Relaxed point defects in MgLiGeSe3 (P-31m)

Each is one defect in a periodic cell, named by the atoms that it adds and removes. Nearby atoms may have rearranged, and its site needn't be the most stable one. Unless it was free, the lattice is the bulk crystal's, which may come from another functional.

One Ge vacancy (Ge7Li8Mg8Se24, charge +2), loosely relaxed in r2SCAN:
47
Lattice="-6.6078 0 6.9595 -6.6078 0 -6.9595 0 -11.445 0" pbc="T T T"
Se -6.679 -11.315 -5.552
Se -7.615 -5.706 -5.199
Se -7.715 -2.003 -5.25
Li -3.32 -9.482 -3.476
Li -9.903 -1.871 -3.46
Li -6.551 -7.355 -3.39
Li -6.534 -3.814 -3.438
Li -3.321 -1.996 -3.438
Se -5.57 -9.407 -1.858
Se -8.94 -11.409 -1.774
Se -8.775 -7.692 -1.805
Se -8.734 -3.699 -1.764
Se -5.594 -5.671 -1.679
Se -2.154 -3.721 -1.709
Se -5.475 -1.953 -1.74
Se -2.322 -11.404 -1.598
Se -2.144 -7.721 -1.613
Ge -6.651 -11.417 -1.219
Ge -9.889 -5.688 -1.237
Ge -3.302 -5.7 -1.144
Mg -3.61 -9.456 -0.131
Mg -9.882 -1.934 -0.05
Mg -9.888 -9.475 -0.029
Mg -6.665 -7.579 0.003
Mg -6.628 -3.761 0.03
Mg -3.364 -1.912 -0.002
Ge -6.624 -11.39 1.182
Ge -9.936 -5.708 1.165
Ge -3.323 -5.686 1.243
Se -4.302 -11.36 1.724
Se -7.814 -9.424 1.742
Se -11.13 -7.706 1.701
Se -11.069 -3.716 1.708
Se -10.929 -0.051 1.7
Se -4.438 -7.721 1.76
Se -7.647 -5.701 1.751
Se -4.438 -3.666 1.784
Se -7.789 -1.918 1.753
Li -6.679 -3.732 3.444
Li -6.675 -7.597 3.453
Li -3.572 -9.476 3.613
Se -5.566 -5.616 5.1
Se -5.503 -1.903 5.296
Se -5.535 -9.4 5.384
Ge -6.651 -11.399 5.842
Mg -6.53 -7.308 6.839
Mg -6.586 -3.81 6.925

One Ge vacancy (Ge7Li8Mg8Se24, charge -2), relaxed in r2SCAN:
47
Lattice="-6.6078 0 6.9595 -6.6078 0 -6.9595 0 -11.445 0" pbc="T T T"
Se -7.695 -9.586 -5.496
Se -7.696 -1.859 -5.487
Se -7.616 -5.719 -5.244
Li -6.675 -7.753 -3.609
Li -6.675 -3.669 -3.614
Se -5.458 -9.448 -1.774
Se -8.767 -7.72 -1.758
Se -2.168 -7.705 -1.813
Se -5.62 -5.719 -1.766
Se -8.772 -3.721 -1.756
Se -2.169 -3.732 -1.819
Se -5.46 -1.998 -1.766
Se -8.884 0.001 -1.801
Se -2.177 0.001 -1.565
Ge -3.305 -5.717 -1.265
Ge -9.922 -5.722 -1.193
Ge -6.603 0 -1.227
Mg -3.245 -9.575 -0.054
Mg -9.978 -9.578 -0.004
Mg -6.605 -7.635 -0.031
Mg -6.608 -3.804 -0.028
Mg -9.975 -1.86 0.001
Mg -3.241 -1.866 -0.049
Ge -3.297 -5.718 1.141
Ge -6.616 -11.441 1.175
Ge -9.908 -5.72 1.213
Se -11.04 -11.44 1.527
Se -4.334 -11.441 1.744
Se -7.754 -9.44 1.71
Se -4.446 -7.718 1.704
Se -7.593 -5.721 1.716
Se -4.451 -3.719 1.706
Se -7.757 -1.994 1.717
Se -11.046 -7.705 1.768
Se -11.048 -3.735 1.762
Li -9.92 -9.722 3.428
Li -3.271 -9.574 3.43
Li -3.246 -1.868 3.415
Li -9.932 -1.716 3.43
Li -6.552 -7.751 3.549
Li -6.55 -3.702 3.546
Se -5.603 -5.72 5.193
Se -5.525 -9.586 5.451
Se -5.527 -1.847 5.462
Ge -6.618 -11.441 6.926
Mg -6.608 -7.696 6.932
Mg -6.61 -3.744 6.938

One Ge vacancy (Ge7Li8Mg8Se24, charge -4), relaxed in r2SCAN:
47
Lattice="-6.6078 0 6.9595 -6.6078 0 -6.9595 0 -11.445 0" pbc="T T T"
Se -7.807 -9.447 -5.363
Se -7.803 -1.988 -5.36
Se -7.597 -5.72 -5.279
Li -6.776 -7.784 -3.671
Li -6.776 -3.656 -3.667
Se -8.887 -11.44 -1.801
Se -5.496 -9.429 -1.766
Se -2.157 -7.72 -1.839
Se -5.594 -5.718 -1.77
Se -2.164 -3.719 -1.841
Se -5.488 -2.016 -1.761
Se -2.308 -11.437 -1.679
Se -8.735 -7.679 -1.719
Se -8.737 -3.758 -1.716
Ge -3.275 -5.721 -1.286
Ge -9.946 -5.72 -1.165
Ge -6.61 -0.003 -1.224
Mg -10.014 -9.597 -0.012
Mg -3.213 -9.601 -0.049
Mg -6.608 -7.618 -0.029
Mg -6.61 -3.819 -0.024
Mg -10.008 -1.845 -0.013
Mg -3.204 -1.834 -0.049
Ge -3.272 -5.719 1.114
Ge -6.609 -11.439 1.176
Ge -9.942 -5.718 1.233
Se -10.91 0 1.61
Se -4.331 -11.444 1.745
Se -7.732 -9.426 1.706
Se -4.477 -7.687 1.661
Se -7.622 -5.719 1.723
Se -4.479 -3.756 1.664
Se -7.727 -2.01 1.711
Se -11.052 -7.719 1.793
Se -11.058 -3.721 1.791
Li -9.915 -9.837 3.446
Li -3.29 -9.477 3.437
Li -3.278 -1.962 3.435
Li -9.907 -1.602 3.451
Li -6.443 -7.786 3.609
Li -6.443 -3.653 3.614
Se -5.62 -5.718 5.226
Se -5.418 -9.456 5.305
Se -5.413 -1.987 5.305
Ge -6.608 -11.442 6.932
Mg -6.604 -7.785 6.931
Mg -6.605 -3.652 6.932

One Ge vacancy (Ge7Li8Mg8Se24, charge +1, atomic moments summing to 0.6 μB), relaxed in r2SCAN:
47
Lattice="-6.6078 0 6.9595 -6.6078 0 -6.9595 0 -11.445 0" pbc="T T T"
Se -6.609 -11.389 -5.417
Se -7.963 -2.122 -5.286
Se -7.628 -5.783 -5.212
Li -6.651 -3.768 -3.514
Li -6.559 -7.394 -3.395
Se -5.544 -9.407 -1.866
Se -8.923 -11.403 -1.816
Se -8.788 -7.678 -1.794
Se -2.173 -3.732 -1.766
Se -5.476 -1.948 -1.782
Se -5.605 -5.67 -1.711
Se -8.763 -3.687 -1.741
Se -2.277 -11.402 -1.571
Se -2.143 -7.73 -1.638
Ge -6.645 -11.413 -1.241
Ge -9.911 -5.675 -1.212
Ge -3.306 -5.706 -1.177
Mg -3.576 -9.496 -0.137
Mg -9.869 -9.462 -0.021
Mg -6.644 -7.571 -0.018
Mg -6.635 -3.768 0
Mg -0.042 -3.775 0.013
Mg -9.892 -1.867 -0.004
Mg -3.379 -1.921 -0.026
Ge -6.61 -11.379 1.163
Ge -9.964 -5.673 1.188
Ge -3.33 -5.701 1.214
Se -4.307 -11.371 1.72
Se -10.699 -11.342 1.681
Se -7.737 -9.377 1.722
Se -11.12 -7.678 1.727
Se -4.438 -7.732 1.734
Se -7.664 -5.692 1.739
Se -11.093 -3.672 1.73
Se -7.731 -1.936 1.735
Se -4.504 -3.717 1.755
Li -9.864 -9.513 3.459
Li -6.642 -7.594 3.462
Li -6.668 -3.739 3.462
Li -9.909 -1.876 3.461
Li -3.316 -1.909 3.477
Li -3.59 -9.497 3.616
Se -5.587 -5.615 5.124
Se -5.532 -9.426 5.415
Se -5.503 -1.896 5.361
Ge -6.634 -11.41 6.053
Mg -6.517 -7.362 6.84

One Ge vacancy (Ge7Li8Mg8Se24, charge -1, atomic moments summing to 0.7 μB), relaxed in r2SCAN:
47
Lattice="-6.6078 0 6.9595 -6.6078 0 -6.9595 0 -11.445 0" pbc="T T T"
Se -7.667 -9.596 -5.478
Se -7.673 -1.834 -5.492
Se -7.613 -5.713 -5.228
Li -6.663 -7.722 -3.599
Li -6.66 -3.685 -3.613
Se -8.896 -11.437 -1.779
Se -5.453 -9.457 -1.781
Se -8.773 -7.722 -1.752
Se -2.155 -7.72 -1.785
Se -5.619 -5.724 -1.765
Se -8.775 -3.712 -1.764
Se -2.174 -3.749 -1.816
Se -5.469 -1.994 -1.779
Se -2.174 -0.023 -1.567
Ge -3.308 -5.734 -1.257
Ge -9.923 -5.715 -1.207
Ge -6.607 0.001 -1.238
Mg -3.252 -9.565 -0.044
Mg -9.98 -9.527 -0.011
Mg -13.194 -7.677 -0.019
Mg -6.604 -7.63 -0.029
Mg -6.611 -3.809 -0.027
Mg -9.972 -1.874 -0.014
Mg -3.244 -1.913 -0.047
Ge -6.613 -11.44 1.183
Ge -9.908 -5.706 1.205
Ge -3.292 -5.723 1.155
Se -11.037 -11.415 1.528
Se -7.749 -9.444 1.723
Se -4.441 -7.727 1.713
Se -7.597 -5.716 1.714
Se -11.061 -3.72 1.733
Se -4.444 -3.718 1.702
Se -7.766 -1.982 1.726
Se -4.322 -0.003 1.72
Se -11.043 -7.69 1.766
Li -9.904 -9.69 3.442
Li -3.279 -9.576 3.434
Li -3.243 -1.864 3.413
Li -9.942 -1.747 3.433
Li -6.559 -3.726 3.54
Li -6.563 -7.743 3.553
Se -5.602 -5.726 5.178
Se -5.55 -9.608 5.449
Se -5.556 -1.84 5.436
Ge -6.617 -11.443 6.923
Mg -6.633 -3.762 6.927

One Ge vacancy (Ge7Li8Mg8Se24, charge -3, atomic moments summing to 0.6 μB), relaxed in r2SCAN:
47
Lattice="-6.6078 0 6.9595 -6.6078 0 -6.9595 0 -11.445 0" pbc="T T T"
Se -7.752 -9.518 -5.436
Se -7.751 -1.923 -5.431
Se -7.606 -5.719 -5.249
Li -6.752 -7.807 -3.672
Li -6.749 -3.631 -3.668
Se -8.887 -11.443 -1.799
Se -5.48 -9.434 -1.773
Se -2.165 -7.707 -1.824
Se -5.608 -5.72 -1.767
Se -2.166 -3.727 -1.828
Se -5.481 -2.005 -1.766
Se -8.754 -7.703 -1.742
Se -8.755 -3.735 -1.74
Se -2.247 -11.442 -1.63
Ge -3.294 -5.717 -1.273
Ge -6.607 -11.443 -1.229
Ge -9.935 -5.72 -1.184
Mg -3.231 -9.582 -0.059
Mg -3.228 -1.855 -0.056
Mg -9.991 -9.584 -0.003
Mg -6.609 -7.62 -0.029
Mg -6.608 -3.818 -0.026
Mg -9.988 -1.857 0
Ge -3.283 -5.72 1.131
Ge -6.612 -11.442 1.172
Ge -9.922 -5.721 1.218
Se -10.971 -11.442 1.573
Se -4.33 -11.441 1.739
Se -7.739 -9.434 1.71
Se -4.463 -7.705 1.687
Se -7.608 -5.719 1.714
Se -4.462 -3.737 1.689
Se -7.74 -2.004 1.717
Se -11.05 -7.712 1.773
Se -11.052 -3.731 1.77
Li -3.289 -9.525 3.438
Li -3.277 -1.915 3.434
Li -9.91 -9.815 3.45
Li -9.912 -1.624 3.453
Li -6.471 -7.809 3.612
Li -6.466 -3.632 3.616
Se -5.611 -5.72 5.196
Se -5.47 -9.516 5.378
Se -5.469 -1.922 5.383
Ge -6.605 -11.442 6.932
Mg -6.608 -7.732 6.93
Mg -6.608 -3.707 6.934

One Se vacancy (Ge8Li8Mg8Se23, charge +2), relaxed in r2SCAN:
47
Lattice="-6.6078 0 6.9595 -6.6078 0 -6.9595 0 -11.445 0" pbc="T T T"
Mg -6.612 -7.577 -6.933
Mg -6.616 -3.865 -6.93
Ge -7.114 -0.001 -5.921
Se -7.616 -5.723 -5.18
Se -7.815 -9.423 -5.15
Se -7.819 -2.022 -5.146
Li -6.492 -7.541 -3.456
Li -6.489 -3.899 -3.455
Se -8.693 -7.656 -1.855
Se -8.695 -3.788 -1.856
Se -5.468 -9.465 -1.777
Se -5.464 -1.975 -1.776
Se -2.12 -7.711 -1.667
Se -5.554 -5.721 -1.742
Se -2.121 -3.737 -1.668
Se -8.966 0.001 -1.667
Se -2.232 0 -1.669
Ge -9.904 -5.724 -1.251
Ge -6.631 -11.444 -1.204
Ge -3.284 -5.724 -1.149
Mg -9.737 -9.314 -0.166
Mg -9.736 -2.128 -0.165
Mg -3.406 -9.482 0.009
Mg -6.591 -7.607 -0.009
Mg -6.593 -3.833 -0.011
Mg -3.397 -1.961 0.01
Ge -6.646 -11.441 1.183
Ge -9.889 -5.719 1.151
Ge -3.32 -5.722 1.24
Se -4.354 -11.444 1.736
Se -7.837 -9.471 1.732
Se -11.049 -7.74 1.691
Se -7.615 -5.719 1.727
Se -11.048 -3.699 1.691
Se -7.835 -1.967 1.735
Se -4.492 -7.714 1.762
Se -4.489 -3.728 1.757
Li -3.368 -9.538 3.478
Li -6.639 -7.609 3.467
Li -6.637 -3.83 3.468
Li -3.371 -1.906 3.478
Li -9.794 -9.315 3.598
Li -9.781 -2.112 3.606
Se -5.597 -5.72 5.2
Se -5.422 -9.412 5.268
Se -5.422 -2.033 5.27
Ge -6.482 0 5.68

One Se vacancy (Ge8Li8Mg8Se23, charge -2), loosely relaxed in r2SCAN:
47
Lattice="-6.6078 0 6.9595 -6.6078 0 -6.9595 0 -11.445 0" pbc="T T T"
Ge -6.302 -11.439 -5.407
Se -7.883 -9.511 -5.305
Se -7.873 -1.937 -5.323
Se -7.588 -5.723 -5.249
Li -6.657 -7.788 -3.655
Li -6.649 -3.649 -3.661
Se -5.502 -9.461 -1.756
Se -2.134 -7.722 -1.789
Se -5.576 -5.721 -1.846
Se -2.138 -3.725 -1.796
Se -5.501 -1.982 -1.751
Se -8.966 -11.442 -1.713
Se -2.256 -11.444 -1.721
Se -8.762 -7.586 -1.692
Se -8.758 -3.853 -1.698
Ge -3.296 -5.724 -1.286
Ge -6.644 -11.443 -1.165
Ge -9.957 -5.718 -0.664
Mg -9.869 -9.37 -0.212
Mg -9.869 -2.066 -0.225
Mg -3.305 -9.578 -0.045
Mg -13.192 -7.726 0.01
Mg -6.633 -7.595 -0.032
Mg -6.636 -3.847 -0.029
Mg -13.193 -3.716 -0.002
Mg -3.305 -1.864 -0.045
Ge -3.269 -5.721 1.119
Ge -6.644 0 1.221
Se -11.144 -3.246 1.632
Se -4.355 -11.443 1.72
Se -7.821 -9.472 1.71
Se -11.146 -8.195 1.653
Se -4.429 -7.723 1.659
Se -7.463 -5.723 1.679
Se -4.429 -3.721 1.66
Se -7.825 -1.969 1.713
Ge -9.997 -5.718 1.913
Li -3.299 -9.471 3.421
Li -3.28 -1.975 3.407
Li -9.864 -9.437 3.527
Li -6.547 -7.522 3.454
Li -6.548 -3.92 3.453
Li -9.867 -2.004 3.523
Se -5.487 -9.473 5.13
Se -5.486 -1.965 5.121
Se -5.579 -5.721 5.38
Ge -6.543 0 6.011

One Se vacancy (Ge8Li8Mg8Se23, charge +1, atomic moments summing to 0.6 μB), loosely relaxed in r2SCAN:
47
Lattice="-6.6078 0 6.9595 -6.6078 0 -6.9595 0 -11.445 0" pbc="T T T"
Mg -6.632 -7.634 -6.925
Mg -6.635 -3.813 -6.928
Ge -6.604 -0.004 -5.593
Se -7.809 -9.451 -5.193
Se -7.628 -5.724 -5.215
Se -7.815 -2 -5.198
Li -6.575 -7.608 -3.509
Li -6.573 -3.833 -3.511
Se -5.47 -9.464 -1.772
Se -8.72 -7.653 -1.839
Se -5.584 -5.72 -1.776
Se -8.722 -3.788 -1.84
Se -5.47 -1.975 -1.773
Se -8.971 -11.444 -1.677
Se -2.236 -11.444 -1.693
Se -2.133 -7.707 -1.698
Se -2.136 -3.74 -1.702
Ge -6.637 -11.443 -1.207
Ge -9.935 -5.722 -1.233
Ge -3.309 -5.724 -1.183
Mg -9.802 -9.325 -0.175
Mg -9.802 -2.115 -0.175
Mg -3.327 -9.552 0.004
Mg -6.597 -7.616 -0.025
Mg -6.599 -3.823 -0.028
Mg -3.326 -1.889 0
Ge -6.653 -11.441 1.181
Ge -9.899 -5.718 1.167
Ge -3.324 -5.72 1.207
Se -4.364 -11.443 1.749
Se -7.854 -9.469 1.709
Se -11.051 -7.739 1.717
Se -4.481 -7.724 1.73
Se -7.611 -5.718 1.717
Se -11.051 -3.696 1.713
Se -4.482 -3.717 1.724
Se -7.853 -1.968 1.71
Li -3.348 -9.535 3.455
Li -6.621 -7.624 3.469
Li -6.623 -3.813 3.47
Li -3.348 -1.909 3.454
Li -9.794 -9.368 3.599
Li -9.79 -2.067 3.602
Se -5.62 -5.721 5.215
Se -5.45 -9.435 5.269
Se -5.451 -2.011 5.266
Ge -6.534 -0.001 5.872

One interstitial Mg atom (Ge8Li8Mg9Se24, charge +2), loosely relaxed in r2SCAN:
49
Lattice="-6.6078 0 6.9595 -6.6078 0 -6.9595 0 -11.445 0" pbc="T T T"
Ge -6.596 -11.44 -6.177
Se -7.693 -9.529 -5.249
Se -7.61 -5.719 -5.215
Se -7.69 -1.904 -5.237
Mg -6.547 -11.443 -3.489
Li -6.593 -7.499 -3.482
Li -6.596 -3.927 -3.481
Se -2.337 -11.438 -1.839
Se -8.819 -11.44 -1.697
Se -5.5 -9.53 -1.728
Se -8.73 -7.707 -1.738
Se -2.126 -7.71 -1.709
Se -5.579 -5.716 -1.747
Se -8.732 -3.726 -1.741
Se -2.13 -3.719 -1.706
Se -5.501 -1.906 -1.719
Ge -9.894 -5.718 -1.197
Ge -3.285 -5.716 -1.19
Ge -6.61 -11.438 -0.797
Mg -9.899 -9.467 -0.007
Mg -3.287 -9.495 -0.005
Mg -13.193 -7.578 -0.004
Mg -6.602 -7.568 0.006
Mg -13.196 -3.863 -0.007
Mg -6.606 -3.862 0.004
Mg -9.898 -1.969 -0.007
Mg -3.295 -1.94 0.002
Ge -9.903 -5.717 1.196
Ge -3.298 -5.717 1.188
Ge -6.594 -11.439 1.549
Se -10.988 -11.443 1.683
Se -11.064 -7.71 1.736
Se -4.452 -7.716 1.705
Se -11.066 -3.726 1.732
Se -4.456 -3.723 1.708
Se -4.25 -11.441 1.823
Se -7.764 -9.409 1.808
Se -7.612 -5.715 1.758
Se -7.764 -2.024 1.811
Li -9.823 -9.405 3.493
Li -3.345 -9.424 3.465
Li -6.589 -7.585 3.475
Li -6.595 -3.85 3.479
Li -9.831 -2.02 3.493
Li -3.345 -2.008 3.467
Se -5.428 -9.414 5.137
Se -5.428 -2.026 5.139
Se -5.577 -5.721 5.201
Ge -6.6 -11.443 5.396

One interstitial Ge atom (Ge9Li8Mg8Se24, charge +2), loosely relaxed in r2SCAN:
49
Lattice="-6.6078 0 6.9595 -6.6078 0 -6.9595 0 -11.445 0" pbc="T T T"
Ge -6.623 -0.008 -6.207
Se -7.699 -9.505 -5.31
Se -7.71 -1.945 -5.321
Se -7.608 -5.719 -5.23
Ge -6.498 -11.39 -3.482
Li -6.589 -7.461 -3.484
Li -6.602 -3.927 -3.483
Se -2.342 -11.441 -1.858
Se -5.497 -9.513 -1.658
Se -8.723 -7.706 -1.736
Se -2.134 -7.714 -1.712
Se -5.588 -5.716 -1.741
Se -8.724 -3.73 -1.733
Se -2.14 -3.736 -1.738
Se -5.493 -1.924 -1.659
Se -8.848 -11.439 -1.614
Ge -9.891 -5.719 -1.197
Ge -3.292 -5.721 -1.194
Ge -6.621 -0.006 -0.758
Mg -3.289 -9.499 -0.002
Mg -9.897 -9.447 -0.005
Mg -6.613 -7.555 0.031
Mg -6.612 -3.874 0.031
Mg -9.898 -1.992 -0.003
Mg -3.288 -1.952 -0.013
Ge -9.91 -5.717 1.199
Ge -3.298 -5.718 1.184
Se -10.991 -11.44 1.645
Ge -6.584 -11.442 1.584
Se -11.071 -7.709 1.738
Se -4.448 -7.711 1.714
Se -11.076 -3.728 1.731
Se -4.451 -3.725 1.708
Se -4.236 -11.441 1.836
Se -7.762 -9.408 1.827
Se -7.624 -5.717 1.776
Se -7.763 -2.03 1.836
Li -9.81 -9.396 3.491
Li -3.342 -9.435 3.463
Li -6.595 -7.603 3.479
Li -6.583 -3.836 3.478
Li -9.827 -2.028 3.483
Li -3.328 -1.997 3.462
Se -5.424 -9.409 5.121
Se -5.421 -2.028 5.121
Se -5.568 -5.719 5.185
Ge -6.599 -11.443 5.369
Mg -6.58 -7.57 6.929
Mg -6.592 -3.864 6.922

One interstitial Ge atom (Ge9Li8Mg8Se24, charge +4), loosely relaxed in r2SCAN:
49
Lattice="-6.6078 0 6.9595 -6.6078 0 -6.9595 0 -11.445 0" pbc="T T T"
Ge -6.769 -0.277 -5.857
Se -7.651 -5.779 -5.322
Se -7.864 -2.183 -5.199
Se -7.703 -9.581 -5.049
Ge -5.484 -9.46 -4.178
Li -6.596 -3.865 -3.516
Li -7.102 -7.03 -3.289
Se -5.595 -9.512 -1.823
Se -2.183 -7.776 -1.752
Se -5.626 -5.716 -1.755
Se -8.756 -3.891 -1.8
Se -2.177 -3.793 -1.788
Se -5.484 -2.08 -1.833
Se -8.986 -0.116 -1.818
Se -8.838 -7.782 -1.71
Se -2.32 -0.097 -1.708
Ge -6.71 -0.191 -1.271
Ge -9.998 -5.807 -1.227
Ge -3.331 -5.762 -1.238
Mg -9.798 -2.103 -0.186
Mg -9.859 -9.671 -0.11
Mg -3.388 -9.556 -0.142
Mg -6.697 -7.456 0.025
Mg -6.604 -3.821 -0.016
Mg -3.387 -2.068 -0.025
Ge -3.361 -5.776 1.149
Ge -6.587 -0.023 1.12
Ge -9.843 -5.54 1.197
Se -11.071 -7.73 1.533
Se -7.739 -9.462 1.574
Se -4.47 -7.814 1.627
Se -4.293 -0.033 1.628
Se -4.512 -3.804 1.726
Se -11.095 -3.645 1.695
Se -7.803 -1.97 1.671
Se -7.619 -5.683 1.815
Se -11.064 -11.443 1.938
Li -6.548 -7.689 3.443
Li -6.637 -3.769 3.444
Li -3.396 -2.016 3.426
Li -3.509 -9.615 3.488
Li -9.849 -2.054 3.516
Li -9.11 -9.69 3.589
Se -5.64 -5.744 5.153
Se -5.453 -2.057 5.219
Se -5.5 -9.508 5.27
Ge -6.612 -0.079 5.676
Mg -6.691 -7.572 6.825
Mg -6.664 -3.877 6.89

One interstitial Ge atom (Ge9Li8Mg8Se24, charge -2), loosely relaxed in r2SCAN:
49
Lattice="-6.6078 0 6.9595 -6.6078 0 -6.9595 0 -11.445 0" pbc="T T T"
Ge -6.472 -1.224 -5.79
Se -7.592 -5.812 -5.255
Se -7.729 -9.369 -5.093
Ge -6.297 -11.062 -4.137
Li -6.81 -3.846 -3.593
Li -6.551 -7.615 -3.477
Li -9.841 -9.375 -3.414
Se -2.199 -3.788 -1.991
Se -9.012 -11.349 -1.782
Se -5.586 -5.708 -1.819
Se -5.51 -2.089 -1.842
Se -2.232 -11.442 -1.689
Se -2.051 -7.718 -1.689
Se -8.795 -3.763 -1.748
Ge -6.573 -11.341 -1.615
Se -5.285 -9.249 -1.593
Se -8.785 -7.619 -1.615
Ge -3.295 -5.741 -1.252
Ge -9.929 -5.66 -0.783
Mg -9.861 -1.861 -0.209
Mg -3.517 -1.862 -0.21
Mg -6.684 -3.865 -0.067
Mg -6.581 -7.595 -0.003
Mg -3.219 -9.571 0.055
Mg -9.854 -9.41 0.058
Mg -13.125 -7.696 0.078
Ge -6.626 -11.416 0.878
Ge -3.297 -5.731 1.164
Se -11.515 -3.092 1.421
Se -1.766 -2.51 1.475
Se -7.779 -1.965 1.561
Se -4.369 -0.007 1.605
Se -7.622 -9.413 1.669
Se -4.374 -7.736 1.75
Se -7.515 -5.788 1.684
Ge -9.972 -5.503 1.733
Se -4.619 -3.842 1.687
Se -11.037 -7.719 1.76
Se -10.617 -11.129 1.96
Li -9.878 -1.762 3.335
Li -6.629 -4.028 3.382
Li -3.443 -1.835 3.352
Li -9.756 -9.313 3.503
Li -6.507 -7.626 3.458
Se -5.49 -2.056 4.879
Se -5.551 -5.837 5.272
Se -5.499 -9.582 5.4
Ge -6.559 -0.217 5.887
Mg -6.779 -4.011 6.723

One interstitial Ge atom (Ge9Li8Mg8Se24, charge +3, atomic moments summing to 0.7 μB), loosely relaxed in r2SCAN:
49
Lattice="-6.6078 0 6.9595 -6.6078 0 -6.9595 0 -11.445 0" pbc="T T T"
Ge -6.746 -0.254 -5.892
Se -7.65 -5.761 -5.324
Se -7.852 -2.165 -5.237
Se -7.766 -9.6 -5.142
Ge -5.493 -9.512 -4.118
Li -6.585 -3.854 -3.528
Li -7.055 -7.082 -3.333
Se -5.626 -5.728 -1.762
Se -8.744 -3.828 -1.84
Se -2.185 -3.796 -1.799
Se -5.484 -2.065 -1.809
Se -8.976 -0.086 -1.792
Se -5.579 -9.524 -1.653
Se -8.829 -7.763 -1.733
Se -2.167 -7.777 -1.724
Se -2.332 -0.094 -1.74
Ge -9.964 -5.758 -1.257
Ge -3.331 -5.769 -1.238
Ge -6.71 -0.177 -1.202
Mg -9.842 -2.073 -0.17
Mg -9.882 -9.625 -0.08
Mg -3.355 -9.579 -0.074
Mg -6.689 -7.507 0.015
Mg -6.613 -3.832 -0.025
Mg -3.377 -2.05 -0.029
Ge -3.361 -5.769 1.15
Ge -9.858 -5.578 1.151
Ge -6.616 -0.056 1.179
Se -7.751 -9.474 1.616
Se -11.043 -7.676 1.594
Se -4.473 -7.794 1.66
Se -4.505 -3.791 1.717
Se -11.097 -3.67 1.669
Se -7.821 -2.011 1.7
Se -4.317 -0.052 1.674
Se -7.615 -5.698 1.767
Se -11.031 -0.08 1.817
Li -6.568 -7.666 3.446
Li -6.64 -3.808 3.433
Li -3.374 -1.999 3.423
Li -3.474 -9.602 3.482
Li -9.89 -2.052 3.49
Li -9.193 -9.654 3.591
Se -5.627 -5.745 5.15
Se -5.468 -2.058 5.167
Se -5.496 -9.499 5.25
Ge -6.62 -0.077 5.649
Mg -6.65 -7.584 6.861
Mg -6.654 -3.871 6.871

One interstitial Ge atom (Ge9Li8Mg8Se24, charge -1, atomic moments summing to 0.7 μB), loosely relaxed in r2SCAN:
49
Lattice="-6.6078 0 6.9595 -6.6078 0 -6.9595 0 -11.445 0" pbc="T T T"
Ge -6.313 -1.215 -5.826
Se -7.612 -5.778 -5.288
Se -7.738 -9.36 -5.184
Ge -6.316 -10.972 -4.094
Li -6.808 -3.854 -3.586
Li -9.846 -9.378 -3.462
Li -6.587 -7.592 -3.524
Se -2.212 -3.77 -1.945
Se -8.978 -11.368 -1.785
Se -5.6 -5.721 -1.842
Se -5.511 -2.039 -1.833
Se -5.378 -9.347 -1.663
Se -2.087 -7.73 -1.729
Se -8.784 -3.78 -1.749
Se -2.243 0 -1.679
Se -8.78 -7.633 -1.645
Ge -6.621 -11.412 -1.369
Ge -3.31 -5.748 -1.278
Ge -9.93 -5.683 -0.824
Mg -9.837 -1.914 -0.212
Mg -3.474 -1.899 -0.173
Mg -6.673 -3.872 -0.07
Mg -3.24 -9.571 0.014
Mg -9.872 -9.396 0.028
Mg -13.136 -7.673 0.038
Mg -6.607 -7.585 -0.021
Ge -6.633 -11.425 1.061
Ge -3.31 -5.737 1.13
Se -11.442 -3.172 1.483
Se -4.577 -3.811 1.65
Se -1.679 -2.392 1.568
Se -7.776 -1.989 1.614
Se -4.354 -0.008 1.646
Se -7.657 -9.404 1.704
Se -4.405 -7.743 1.688
Se -7.509 -5.767 1.689
Ge -9.967 -5.527 1.676
Se -11.052 -7.72 1.756
Se -10.644 -11.154 1.866
Li -9.894 -1.755 3.347
Li -6.615 -4.005 3.392
Li -3.438 -1.854 3.403
Li -9.787 -9.327 3.481
Li -6.506 -7.609 3.455
Se -5.487 -2.063 4.941
Se -5.556 -5.82 5.248
Se -5.477 -9.565 5.354
Ge -6.56 -0.168 5.874
Mg -6.761 -3.994 6.736

One interstitial Ge atom (Ge9Li8Mg8Se24, charge -3, atomic moments summing to 0.7 μB), loosely relaxed in r2SCAN:
49
Lattice="-6.6078 0 6.9595 -6.6078 0 -6.9595 0 -11.445 0" pbc="T T T"
Mg -6.55 -7.692 -6.892
Ge -6.429 -1.153 -5.732
Se -7.583 -5.781 -5.264
Se -7.791 -9.358 -5.173
Ge -6.194 -10.916 -4.122
Li -6.783 -3.824 -3.57
Li -6.526 -7.655 -3.489
Li -9.875 -9.431 -3.418
Se -2.197 -3.803 -1.988
Se -9.123 -11.388 -1.77
Se -5.605 -5.714 -1.831
Se -5.475 -2.139 -1.821
Se -2.041 -7.702 -1.725
Se -8.796 -3.767 -1.728
Se -2.243 -0.006 -1.689
Ge -6.609 -11.351 -1.623
Se -5.236 -9.196 -1.578
Se -8.78 -7.631 -1.621
Ge -3.312 -5.751 -1.264
Ge -9.927 -5.673 -0.774
Mg -9.859 -1.861 -0.176
Mg -3.518 -1.843 -0.192
Mg -6.66 -3.851 -0.072
Mg -3.235 -9.568 0.042
Mg -9.845 -9.442 0.025
Mg -6.566 -7.61 -0.005
Ge -6.646 -11.418 0.879
Ge -3.291 -5.734 1.159
Se -11.519 -3.099 1.431
Se -1.738 -2.459 1.484
Se -7.761 -2.006 1.598
Se -4.377 -0.004 1.622
Se -7.61 -9.387 1.694
Se -11.05 -7.756 1.73
Se -7.507 -5.792 1.672
Ge -9.975 -5.53 1.749
Se -4.599 -3.842 1.696
Se -4.379 -7.72 1.775
Se -10.511 -11.192 1.859
Li -6.647 -4.013 3.364
Li -9.893 -1.793 3.356
Li -3.468 -1.806 3.377
Li -9.776 -9.341 3.488
Li -6.51 -7.625 3.458
Se -5.54 -2.096 4.885
Se -5.55 -5.827 5.281
Se -5.527 -9.565 5.377
Ge -6.56 -0.22 5.901
Mg -6.782 -3.966 6.717
